Relaxed structures: P42/mnm MoO2(001) on Fm-3m GdSb(100)

4 cells of MoO2(001) on 5 of GdSb(100), with [010] along [01-3]; the film is strained by +0.2% and +0.2% in the plane and +0.1% along its normal. The learned potential PET-MAD placed the film on the substrate, for up to three pairs of terminations. DFT then relaxed up to 6 Å on each side of the interface, with the rest of the substrate held and the rest of the film rigid, and the same atoms of each slab alone.

The interface (20 Gd, 36 Mo, 72 O and 20 Sb atoms), relaxed in r2SCAN+rVV10:
148
Lattice="4.4039 8.8078 0 -8.8078 4.4039 0 0 0 35.84" pbc="T T F"
Sb -0.003 0.007 6.527
Sb -4.406 4.411 6.527
Sb -0.002 4.411 6.527
Sb -4.406 8.815 6.527
Sb -0.002 8.815 6.527
Gd -2.206 2.21 6.771
Gd -6.61 6.614 6.771
Gd -2.206 6.614 6.771
Gd 2.198 6.614 6.771
Gd -2.206 11.018 6.771
Gd 0.002 0.006 9.678
Gd -4.402 4.41 9.678
Gd 0.002 4.41 9.678
Gd -4.402 8.814 9.678
Gd 0.002 8.814 9.678
Sb -2.203 2.208 9.757
Sb -6.606 6.612 9.757
Sb -2.203 6.612 9.757
Sb 2.201 6.612 9.757
Sb -2.203 11.016 9.757
Gd -2.202 2.209 12.838
Sb 0.042 4.404 12.776
Gd -6.562 6.6 12.762
Sb -0.043 8.82 12.774
Gd -2.246 11.028 12.762
Sb 0.014 0.042 12.897
Sb -4.419 4.375 12.896
Gd -2.234 6.555 12.893
Gd 2.234 6.669 12.893
Sb -4.404 8.814 12.886
Gd 0.392 4.497 15.842
Sb -6.271 6.563 15.775
Gd -0.394 8.728 15.839
Sb -2.541 11.065 15.775
Sb -2.203 2.209 15.932
Sb -2.159 6.229 16.064
Sb 2.157 6.995 16.064
Gd -4.404 8.811 16.544
Gd 0.06 0.423 16.567
Gd -4.467 3.994 16.568
O 0.547 4.788 18.165
O -0.549 8.437 18.163
Mo -1.296 4.475 18.264
O -3.925 7.425 18.315
Mo 1.293 8.747 18.258
O -4.885 10.203 18.314
O -5.688 2.964 18.385
O -3.124 3.863 18.387
O -7.528 5.855 18.385
O 3.121 9.359 18.385
Mo -5.688 6.567 18.506
Mo -3.124 11.06 18.505
O -1.585 5.87 19.642
O 1.581 7.356 19.643
O -0.75 2.99 19.714
O -5.015 5.152 19.67
Mo 2.215 5.496 19.712
Mo -2.221 7.728 19.713
O -6.147 8.026 19.689
O -2.665 9.603 19.689
O 0.746 10.231 19.715
O -3.797 12.475 19.671
Mo -0.06 1.193 19.832
Mo -4.347 3.219 19.832
O 0.733 5.042 20.977
O -7.362 5.982 21.049
Mo -5.517 6.58 20.995
O -3.678 7.266 20.953
O -0.738 8.182 20.978
O -5.134 10.361 20.953
Mo -3.295 11.046 20.997
O -1.45 11.645 21.049
O -2.93 3.829 21.078
Mo -1.105 4.431 21.145
Mo 1.101 8.792 21.149
O 2.925 9.393 21.079
Mo 2.215 5.488 22.247
Mo -2.22 7.735 22.248
Mo -0.006 1.101 22.325
Mo -4.403 3.316 22.325
O -0.616 2.953 22.39
O -5.021 5.194 22.369
O -1.6 5.896 22.391
O 1.596 7.326 22.392
O -5.983 8.039 22.367
O -2.83 9.587 22.367
O 0.611 10.271 22.392
O -3.791 12.433 22.37
O -2.963 3.79 23.715
Mo -1.103 4.41 23.714
O 0.756 5.027 23.713
O -7.367 5.992 23.715
Mo -5.507 6.612 23.714
O -3.648 7.229 23.713
O -0.761 8.194 23.715
Mo 1.099 8.814 23.714
O 2.958 9.431 23.713
O -5.165 10.396 23.715
Mo -3.305 11.016 23.714
O -1.446 11.633 23.713
O -0.629 2.983 25.117
O -5.033 5.185 25.117
O -1.577 5.835 25.118
O 1.573 7.387 25.117
O -5.981 8.037 25.118
O -2.831 9.589 25.117
O 0.625 10.239 25.118
O -3.779 12.44 25.118
Mo -0.002 1.103 25.295
Mo -4.406 3.305 25.295
Mo 2.2 5.507 25.295
Mo -2.204 7.709 25.295
O -2.954 3.788 26.529
Mo -1.103 4.407 26.518
O 0.747 5.024 26.525
O -7.358 5.99 26.529
Mo -5.507 6.609 26.518
O -3.657 7.226 26.525
O -0.752 8.192 26.529
Mo 1.099 8.811 26.518
O 2.949 9.428 26.525
O -5.156 10.394 26.529
Mo -3.305 11.013 26.518
O -1.455 11.629 26.525
O -0.617 2.946 27.814
O -5.021 5.148 27.814
O -1.592 5.87 27.809
O 1.585 7.35 27.814
O -5.996 8.071 27.809
O -2.819 9.552 27.814
O 0.61 10.273 27.809
O -3.794 12.475 27.809
Mo -0.006 1.104 27.852
Mo -4.41 3.306 27.852
Mo 2.196 5.508 27.852
Mo -2.208 7.71 27.852
Mo -1.107 4.407 28.96
Mo -5.511 6.609 28.96
Mo 1.094 8.811 28.96
Mo -3.309 11.013 28.96
O -2.859 3.825 29.211
O 0.644 4.996 29.203
O -7.263 6.027 29.211
O -3.76 7.198 29.203
O -0.657 8.229 29.211
O 2.846 9.4 29.203
O -5.061 10.431 29.211
O -1.558 11.602 29.203

The strained slab of P42/mnm MoO2(001) alone (36 Mo and 72 O atoms), relaxed in r2SCAN+rVV10:
108
Lattice="4.4039 8.8078 0 -8.8078 4.4039 0 0 0 25.6" pbc="T T F"
O -0.711 4.49 6.714
O -3.261 3.64 7.819
Mo -1.593 4.196 8.124
O -7.287 5.963 8.109
O -3.752 7.118 8.1
O -0.685 8.175 8.109
O 2.836 9.372 8.1
O -5.095 10.369 8.124
O -1.574 11.543 8.13
Mo -5.517 6.544 8.27
Mo 1.08 8.771 8.27
Mo -3.324 10.959 8.319
O -0.705 3.006 9.273
O -1.596 5.681 9.273
Mo -0.008 1.065 9.431
O -5.057 5.096 9.442
O 1.557 7.266 9.372
Mo -2.204 7.652 9.432
O -6.038 8.034 9.372
O 0.58 10.205 9.443
Mo -4.485 3.232 9.47
O -2.825 9.488 9.455
O -3.806 12.435 9.456
Mo 2.32 5.5 9.559
O -2.934 3.749 10.705
O 0.734 4.971 10.704
O -7.37 5.969 10.732
O -3.672 7.166 10.727
O -0.748 8.119 10.732
O 2.931 9.379 10.727
Mo -5.516 6.56 10.812
Mo 1.091 8.759 10.812
O -5.14 10.354 10.793
Mo -3.279 10.974 10.823
O -1.466 11.578 10.772
Mo -1.088 4.364 10.964
Mo -0.004 1.038 11.982
Mo -4.394 3.262 12.006
Mo 2.181 5.454 12.044
Mo -2.217 7.676 11.982
O -0.613 2.888 12.123
O -5.024 5.113 12.092
O -1.592 5.83 12.123
O 1.57 7.309 12.098
O -6.002 8.007 12.098
O -2.817 9.51 12.109
O 0.618 10.211 12.093
O -3.787 12.421 12.109
O -2.967 3.738 13.444
Mo -1.108 4.358 13.443
O 0.752 4.975 13.442
O -7.371 5.94 13.444
Mo -5.511 6.56 13.443
O -3.652 7.177 13.442
O -0.765 8.142 13.444
Mo 1.094 8.762 13.443
O 2.954 9.379 13.442
O -5.169 10.344 13.444
Mo -3.31 10.963 13.443
O -1.45 11.581 13.442
O -0.634 2.931 14.847
O -5.037 5.133 14.847
O -1.582 5.782 14.847
O 1.568 7.335 14.847
O -5.986 7.984 14.847
O -2.836 9.536 14.847
O 0.62 10.186 14.847
O -3.784 12.388 14.847
Mo -0.006 1.051 15.024
Mo -4.41 3.253 15.024
Mo 2.196 5.455 15.024
Mo -2.208 7.657 15.024
Mo -1.107 4.355 16.247
Mo -5.511 6.557 16.247
Mo 1.095 8.758 16.247
Mo -3.309 10.96 16.247
O -2.958 3.736 16.258
O 0.743 4.971 16.254
O -7.362 5.938 16.258
O -3.661 7.173 16.254
O -0.756 8.14 16.258
O 2.945 9.375 16.254
O -5.16 10.342 16.258
O -1.459 11.577 16.254
O -0.621 2.894 17.543
O -5.025 5.096 17.543
O -1.596 5.817 17.538
O 1.581 7.298 17.543
O -6 8.019 17.538
O -2.823 9.5 17.543
O 0.606 10.221 17.538
O -3.798 12.423 17.538
Mo -0.01 1.052 17.581
Mo -4.414 3.254 17.581
Mo 2.192 5.455 17.581
Mo -2.212 7.657 17.581
Mo -1.112 4.355 18.689
Mo -5.516 6.557 18.689
Mo 1.09 8.759 18.689
Mo -3.314 10.961 18.689
O -2.864 3.773 18.94
O 0.64 4.944 18.932
O -7.268 5.975 18.94
O -3.764 7.146 18.932
O -0.662 8.177 18.94
O 2.842 9.348 18.932
O -5.066 10.379 18.94
O -1.562 11.55 18.932
